Relaxed structures: bilayer CoCl2O8

The layers stand free in vacuum.

One layer alone (2 Cl, 1 Co and 8 O atoms), relaxed in r2SCAN+rVV10:
11
Lattice="4.7649 0 0 -2.3824 4.1265 0 0 0 29.16" pbc="T T F"
O 0 0 14.931
Cl 0 0 16.337
O 3.394 0.049 16.856
O 0.728 1.163 16.856
O 3.025 2.915 16.856
Co 2.382 1.375 18.076
O -0.729 1.589 19.297
O 1.371 2.7 19.297
O -0.642 3.964 19.297
Cl 0 2.751 19.816
O 0 2.751 21.222
